Relaxed structures: C2/m Al2O3(100) on Pnma GeS(100)

4 cells of Al2O3(100) on 4 of GeS(100), with [010] along [011]; the film is strained by +1.5% and −3.9% in the plane and +1.5% along its normal. The learned potential PET-MAD placed the film on the substrate, for up to three pairs of terminations. DFT then relaxed up to 6 Å on each side of the interface, with the rest of the substrate held and the rest of the film rigid, and the same atoms of each slab alone.

The interface (64 Al, 40 Ge, 96 O and 40 S atoms), relaxed in r2SCAN+rVV10:
240
Lattice="3.6021 4.4093 0 -7.2042 8.8186 0 0 0 61.44" pbc="T T F"
Ge -0.901 2.646 6.722
Ge -4.503 7.055 6.722
Ge -0.901 7.055 6.722
Ge -4.503 11.464 6.722
S -2.699 4.247 7.033
S 0.903 4.247 7.033
S -6.301 8.656 7.033
S -2.699 8.656 7.033
S -0.897 2.056 9.064
S -4.499 6.465 9.064
S -0.897 6.465 9.064
S -4.499 10.875 9.064
Ge -2.698 4.867 9.365
Ge 0.904 4.867 9.365
Ge -6.3 9.276 9.365
Ge -2.698 9.276 9.365
Ge -0.9 3.83 12.087
Ge 2.702 3.83 12.087
Ge -4.503 8.239 12.087
Ge -0.9 8.239 12.087
S 0.9 2.235 12.382
S -2.702 6.644 12.382
S 0.901 6.644 12.382
S -2.702 11.054 12.382
S -0.901 4.44 14.452
S 2.702 4.44 14.452
S -4.503 8.849 14.452
S -0.9 8.849 14.452
Ge 0.9 1.626 14.747
Ge -2.702 6.035 14.747
Ge 0.9 6.035 14.747
Ge -2.702 10.444 14.747
Ge -0.9 2.784 17.346
Ge -4.503 7.193 17.346
Ge -0.9 7.193 17.346
Ge -4.503 11.602 17.346
S -2.702 4.379 17.642
S 0.9 4.379 17.642
S -6.304 8.788 17.642
S -2.702 8.788 17.642
S -0.9 2.174 19.711
S -4.503 6.584 19.711
S -0.9 6.584 19.711
S -4.503 10.993 19.711
Ge -2.702 4.988 20.007
Ge 0.9 4.988 20.007
Ge -6.304 9.398 20.007
Ge -2.702 9.398 20.007
Ge -0.9 3.83 22.606
Ge 2.702 3.83 22.606
Ge -4.503 8.239 22.606
Ge -0.9 8.239 22.606
S 0.9 2.235 22.901
S -2.702 6.644 22.901
S 0.901 6.644 22.901
S -2.702 11.054 22.901
S -0.901 4.44 24.971
S 2.702 4.44 24.971
S -4.503 8.849 24.971
S -0.9 8.849 24.971
Ge 0.9 1.626 25.266
Ge -2.702 6.035 25.266
Ge 0.9 6.035 25.266
Ge -2.702 10.444 25.266
Ge -4.493 11.534 27.942
Ge -0.845 2.776 27.967
Ge -4.541 7.017 27.975
Ge -0.877 7.061 27.975
S -2.738 8.607 28.2
S -6.279 8.682 28.206
S -2.695 4.298 28.253
S 0.964 4.378 28.277
S -0.813 2.179 30.316
S -0.894 6.507 30.337
S -4.482 10.893 30.269
S -4.566 6.351 30.357
Ge -2.793 9.201 30.524
Ge -2.686 4.83 30.633
Ge 0.968 5.024 30.591
Ge -6.28 9.298 30.563
O -0.376 0.782 33.383
O 1.41 2.979 33.392
O -0.545 4.488 33.413
O -3.054 6.325 33.376
O 1.266 6.69 33.406
O -5.006 7.833 33.429
O -1.256 8.544 33.381
O -3.21 10.042 33.419
Al -0.462 2.635 33.619
Al 1.341 4.829 33.607
Al -3.128 8.179 33.617
Al -1.329 10.393 33.631
Al 0.002 7.622 34.247
Al -1.8 5.417 34.263
Al -6.298 8.727 34.266
Al -4.504 10.935 34.261
O -2.717 4.325 35.288
O -0.912 6.536 35.287
O -5.412 9.842 35.298
O -3.613 12.046 35.296
O -0.44 2.609 35.446
O 1.364 4.814 35.44
O -3.116 8.143 35.446
O -1.317 10.35 35.453
Al 0.438 3.734 36.44
Al 2.237 5.937 36.441
Al -4.046 7.066 36.447
Al -2.246 9.267 36.446
Al -2.633 4.267 37.18
O -0.811 4.641 37.241
Al -0.831 6.473 37.179
O 0.99 6.845 37.245
O -5.308 7.955 37.249
Al -5.331 9.784 37.184
O -3.506 10.158 37.249
Al -3.53 11.988 37.184
O -0.113 0.669 37.374
O 1.688 2.874 37.374
O -2.809 6.183 37.373
O -1.009 8.388 37.374
O -2.764 4.358 39.138
O -0.963 6.563 39.138
O -5.466 9.87 39.138
O -3.665 12.074 39.138
Al -0.256 0.764 39.318
O -0.283 2.6 39.287
Al 1.545 2.969 39.318
O 1.518 4.805 39.287
O -4.786 5.907 39.287
Al -2.957 6.276 39.318
O -2.985 8.112 39.287
Al -1.156 8.481 39.318
Al -1.531 3.504 40.114
Al 0.27 5.709 40.114
Al -4.233 9.016 40.114
Al -2.432 11.22 40.114
O -0.671 4.638 41.123
O 1.131 6.843 41.123
O -5.173 7.945 41.123
O -3.372 10.15 41.123
O -0.157 0.666 41.183
O 1.644 2.87 41.183
O -2.858 6.177 41.183
O -1.057 8.382 41.183
Al 0.706 1.799 42.193
Al 2.507 4.003 42.193
Al -3.797 5.106 42.193
Al -1.996 7.31 42.193
O -0.544 2.705 43.017
Al -0.57 4.541 42.988
O 1.257 4.91 43.017
Al 1.231 6.745 42.988
Al -5.073 7.848 42.988
O -3.245 8.216 43.017
Al -3.272 10.053 42.988
O -1.444 10.421 43.017
O -2.566 4.25 43.168
O -0.765 6.455 43.168
O -5.268 9.762 43.168
O -3.467 11.966 43.168
O -0.72 4.62 44.925
O 1.081 6.825 44.925
O -5.223 7.927 44.925
O -3.422 10.132 44.925
O -0.04 0.658 45.073
O 1.761 2.863 45.073
Al -2.714 4.334 45.104
O -2.742 6.169 45.073
Al -0.913 6.538 45.104
O -0.941 8.374 45.073
Al -5.415 9.845 45.104
Al -3.615 12.05 45.104
Al 0.513 3.766 45.9
Al 2.314 5.971 45.9
Al -3.99 7.073 45.9
Al -2.188 9.278 45.9
O -0.427 2.696 46.91
O 1.374 4.901 46.91
O -3.129 8.208 46.91
O -1.328 10.412 46.91
O -2.615 4.235 46.97
O -0.814 6.439 46.97
O -5.317 9.746 46.97
O -3.516 11.951 46.97
Al -1.753 5.368 47.98
Al 0.049 7.573 47.98
Al -6.255 8.675 47.98
Al -4.454 10.88 47.98
O -0.3 0.762 48.804
Al -0.327 2.598 48.775
O 1.501 2.967 48.804
Al 1.474 4.803 48.775
O -3.002 6.274 48.804
Al -3.028 8.11 48.775
O -1.201 8.479 48.804
Al -1.227 10.315 48.775
O -0.522 4.512 48.955
O 1.279 6.717 48.955
O -5.025 7.819 48.955
O -3.224 10.024 48.955
O -0.471 2.689 50.707
O 1.329 4.894 50.707
O -3.173 8.201 50.707
O -1.372 10.406 50.707
O -2.474 4.225 50.828
O -0.673 6.43 50.828
O -5.176 9.737 50.828
O -3.375 11.941 50.828
Al -0.654 4.6 50.913
Al 1.147 6.805 50.913
Al -5.156 7.907 50.913
Al -3.355 10.112 50.913
Al 0.774 1.816 51.63
Al 2.575 4.021 51.63
Al -3.729 5.123 51.63
Al -1.928 7.328 51.63
O -0.156 0.737 52.624
O 1.645 2.942 52.624
O -2.857 6.249 52.624
O -1.056 8.454 52.624
O -0.573 4.541 52.801
O 1.228 6.746 52.801
O -5.075 7.848 52.801
O -3.274 10.053 52.801
Al -1.486 3.45 53.844
Al 0.315 5.655 53.844
Al -4.188 8.962 53.844
Al -2.387 11.166 53.844
Al -0.139 0.708 54.445
Al 1.662 2.913 54.445
Al -2.841 6.22 54.445
Al -1.039 8.425 54.445
O -0.205 2.555 54.709
O -2.769 4.367 54.679
O 1.596 4.76 54.709
O -4.708 5.862 54.709
O -0.968 6.572 54.679
O -2.907 8.067 54.709
O -5.47 9.879 54.679
O -3.669 12.084 54.679

The strained slab of C2/m Al2O3(100) alone (64 Al and 96 O atoms), relaxed in r2SCAN+rVV10:
160
Lattice="3.6021 4.4093 0 -7.2042 8.8186 0 0 0 34.56" pbc="T T F"
O -0.37 0.796 6.616
O 1.431 3.001 6.616
O -0.516 4.494 6.644
O -3.072 6.308 6.616
O 1.285 6.698 6.644
O -5.019 7.801 6.645
O -1.271 8.513 6.616
O -3.218 10.005 6.644
Al -0.441 2.642 6.875
Al 1.36 4.847 6.875
Al -3.142 8.154 6.875
Al -1.341 10.359 6.875
Al -1.796 5.411 7.48
Al 0.005 7.615 7.48
Al -6.298 8.718 7.48
Al -4.497 10.922 7.48
O -2.71 4.321 8.52
O -0.909 6.525 8.52
O -5.411 9.832 8.52
O -3.61 12.037 8.52
O -0.425 2.614 8.694
O 1.376 4.819 8.694
O -3.126 8.126 8.694
O -1.325 10.33 8.694
Al 0.447 3.74 9.689
Al 2.248 5.944 9.689
Al -4.055 7.047 9.689
Al -2.254 9.251 9.689
Al -2.63 4.263 10.411
Al -0.829 6.468 10.411
Al -5.332 9.775 10.411
Al -3.53 11.98 10.411
O -0.808 4.639 10.484
O 0.993 6.844 10.484
O -5.311 7.946 10.484
O -3.51 10.15 10.484
O -0.107 0.663 10.611
O 1.693 2.867 10.611
O -2.809 6.175 10.611
O -1.008 8.379 10.611
O -2.761 4.35 12.372
O -0.96 6.555 12.372
O -5.463 9.862 12.372
O -3.662 12.066 12.372
O -0.28 2.592 12.521
O 1.521 4.797 12.521
O -4.783 5.899 12.521
O -2.982 8.104 12.521
Al -0.253 0.756 12.552
Al 1.548 2.961 12.552
Al -2.954 6.268 12.552
Al -1.153 8.473 12.552
Al -1.528 3.496 13.348
Al 0.273 5.701 13.348
Al -4.23 9.008 13.348
Al -2.429 11.212 13.348
O -0.154 0.658 14.417
O 1.647 2.862 14.417
O -0.667 4.63 14.357
O -2.855 6.169 14.417
O 1.134 6.835 14.357
O -5.17 7.938 14.357
O -1.054 8.374 14.417
O -3.369 10.142 14.357
Al 0.709 1.791 15.427
Al 2.51 3.995 15.427
Al -3.794 5.098 15.427
Al -1.993 7.302 15.427
Al -0.567 4.533 16.222
Al 1.234 6.738 16.222
Al -5.069 7.84 16.222
Al -3.268 10.045 16.222
O -0.54 2.697 16.251
O 1.261 4.902 16.251
O -3.242 8.209 16.251
O -1.441 10.413 16.251
O -2.563 4.242 16.402
O -0.762 6.447 16.402
O -5.265 9.754 16.402
O -3.464 11.958 16.402
O -0.717 4.612 18.159
O 1.084 6.817 18.159
O -5.219 7.919 18.159
O -3.418 10.124 18.159
O -0.037 0.65 18.308
O 1.764 2.855 18.308
Al -2.711 4.326 18.338
O -2.738 6.162 18.308
Al -0.91 6.53 18.338
O -0.937 8.366 18.308
Al -5.412 9.837 18.338
Al -3.611 12.042 18.338
Al 0.516 3.758 19.134
Al 2.317 5.963 19.134
Al -3.986 7.065 19.134
Al -2.185 9.27 19.134
O -0.424 2.688 20.144
O 1.377 4.893 20.144
O -3.125 8.2 20.144
O -1.324 10.404 20.144
O -2.612 4.227 20.204
O -0.811 6.432 20.204
O -5.313 9.739 20.204
O -3.512 11.943 20.204
Al -1.749 5.36 21.213
Al 0.052 7.565 21.213
Al -6.252 8.667 21.213
Al -4.451 10.872 21.213
O -0.297 0.754 22.038
Al -0.323 2.591 22.009
O 1.504 2.959 22.038
Al 1.478 4.795 22.009
O -2.999 6.266 22.038
Al -3.025 8.102 22.009
O -1.198 8.471 22.038
Al -1.224 10.307 22.009
O -0.519 4.504 22.189
O 1.282 6.709 22.189
O -5.021 7.811 22.189
O -3.22 10.016 22.189
O -0.468 2.682 23.941
O 1.333 4.886 23.941
O -3.17 8.193 23.941
O -1.369 10.398 23.941
O -2.471 4.217 24.062
Al -0.65 4.592 24.147
O -0.67 6.422 24.062
Al 1.151 6.797 24.147
Al -5.153 7.899 24.147
O -5.173 9.729 24.062
Al -3.352 10.104 24.147
O -3.371 11.934 24.062
Al 0.777 1.808 24.864
Al 2.578 4.013 24.864
Al -3.726 5.116 24.864
Al -1.925 7.32 24.864
O -0.152 0.73 25.858
O 1.649 2.934 25.858
O -2.854 6.241 25.858
O -1.053 8.446 25.858
O -0.569 4.533 26.035
O 1.232 6.738 26.035
O -5.072 7.84 26.035
O -3.271 10.045 26.035
Al -1.483 3.442 27.078
Al 0.318 5.647 27.078
Al -4.184 8.954 27.078
Al -2.383 11.159 27.078
Al -0.136 0.701 27.679
Al 1.665 2.905 27.679
Al -2.837 6.212 27.679
Al -1.036 8.417 27.679
O -0.202 2.547 27.943
O -2.765 4.36 27.913
O 1.599 4.752 27.943
O -4.704 5.854 27.943
O -0.964 6.564 27.913
O -2.903 8.059 27.943
O -5.467 9.871 27.913
O -3.666 12.076 27.913
